Relaxed point defects in Ca3CdZnAs2S2 (R-3m)

Each is one defect in a periodic cell, named by the atoms that it adds and removes. Nearby atoms may have rearranged, and its site needn't be the most stable one. Unless it was free, the lattice is the bulk crystal's, which may come from another functional.

One S vacancy (As28Ca42Cd14S27Zn14), relaxed in r2SCAN+rVV10:
125
Lattice="-10.4033 -3.6038 0 18.726 -3.6038 0 -2.0807 1.2013 27.0986" pbc="T T T"
Cd -0.001 -4.796 0.932
Cd 4.16 -4.797 0.933
Cd 8.332 -4.809 0.932
Cd 12.478 -4.811 0.932
Cd -2.073 -1.204 0.932
Cd 2.081 -1.202 0.929
Cd 6.235 -1.208 0.933
As 6.242 -6.004 1.964
As 10.404 -6.017 1.985
As -4.159 -2.404 1.964
As 0.008 -2.397 1.985
As 4.152 -2.398 1.987
As 8.323 -2.402 1.964
As 12.482 -2.405 1.964
Ca -6.224 -3.593 3.713
Ca -2.076 -3.604 3.716
Ca 2.079 -3.626 3.713
Ca 6.24 -3.599 3.716
Ca 10.4 -3.609 3.716
Ca 14.564 -3.604 3.713
Ca -0.02 0.011 3.713
S -0.002 -4.813 5.307
S 4.165 -4.81 5.305
S 8.316 -4.801 5.306
S 12.486 -4.798 5.305
S -2.088 -1.202 5.305
S 6.248 -1.199 5.306
Ca 6.241 -6.01 6.897
Ca 10.402 -5.983 6.898
Ca -4.165 -2.401 6.896
Ca -0.021 -2.415 6.899
Ca 4.181 -2.414 6.898
Ca 8.322 -2.403 6.897
Ca 12.486 -2.4 6.896
S -6.249 -3.608 8.477
S -2.082 -3.603 8.491
S 2.08 -3.597 8.477
S 6.24 -3.605 8.491
S 10.403 -3.604 8.491
S 14.563 -3.604 8.493
S 0.005 -0.004 8.477
Ca 0 -4.804 10.081
Ca 4.159 -4.806 10.08
Ca 8.322 -4.807 10.081
Ca 12.484 -4.806 10.08
Ca -2.082 -1.2 10.08
Ca 2.08 -1.201 10.072
Ca 6.239 -1.201 10.081
As 6.24 -6.006 11.876
As -8.324 -2.403 11.876
As -4.163 -2.403 11.876
As -0.001 -2.402 11.876
As 4.159 -2.402 11.876
As 8.321 -2.403 11.876
As 12.482 -2.402 11.876
Zn -6.245 -3.604 12.641
Zn -2.083 -3.603 12.64
Zn 2.078 -3.603 12.641
Zn 6.239 -3.603 12.64
Zn 10.401 -3.604 12.64
Zn 14.562 -3.603 12.64
Zn -0.002 0.001 12.641
Zn 6.245 -6.007 14.456
Zn -8.32 -2.404 14.456
Zn -4.159 -2.403 14.456
Zn 0.003 -2.403 14.456
Zn 4.163 -2.403 14.456
Zn 8.325 -2.403 14.456
Zn 12.486 -2.403 14.456
As -6.24 -3.604 15.219
As -2.079 -3.604 15.218
As 2.082 -3.604 15.219
As 6.243 -3.604 15.218
As 10.405 -3.604 15.218
As 14.566 -3.604 15.218
As 0.002 0 15.219
Ca 0.001 -4.805 17.019
Ca 4.162 -4.805 17.019
Ca 8.324 -4.805 17.019
Ca -6.241 -1.201 17.019
Ca -2.08 -1.201 17.019
Ca 2.082 -1.201 17.019
Ca 6.243 -1.201 17.019
S 6.243 -6.006 18.607
S -8.322 -2.402 18.607
S -4.16 -2.402 18.607
S 0.001 -2.403 18.607
S 4.163 -2.402 18.607
S 8.324 -2.402 18.607
S 12.485 -2.403 18.607
Ca -6.241 -3.604 20.203
Ca -2.08 -3.604 20.203
Ca 2.082 -3.604 20.203
Ca 6.243 -3.604 20.203
Ca 10.404 -3.604 20.203
Ca 14.565 -3.604 20.203
Ca 0.001 0 20.203
S 0.001 -4.805 21.796
S 4.162 -4.805 21.796
S 8.323 -4.805 21.796
S -6.241 -1.201 21.796
S -2.08 -1.201 21.796
S 2.081 -1.201 21.795
S 6.243 -1.201 21.796
Ca 6.244 -6.006 23.387
Ca -8.322 -2.403 23.386
Ca -4.161 -2.402 23.387
Ca 0.001 -2.402 23.386
Ca 4.162 -2.402 23.386
Ca 8.324 -2.402 23.386
Ca 12.485 -2.402 23.387
As -6.242 -3.603 25.135
As -2.08 -3.604 25.135
As 2.08 -3.603 25.136
As 6.242 -3.604 25.135
As 10.404 -3.605 25.136
As -4.16 0.001 25.136
As 0.001 0 25.136
Cd 0 -4.806 26.173
Cd 4.161 -4.803 26.173
Cd 8.323 -4.804 26.175
Cd -6.24 -1.201 26.173
Cd -2.081 -1.202 26.175
Cd 2.082 -1.201 26.175
Cd 6.242 -1.201 26.172
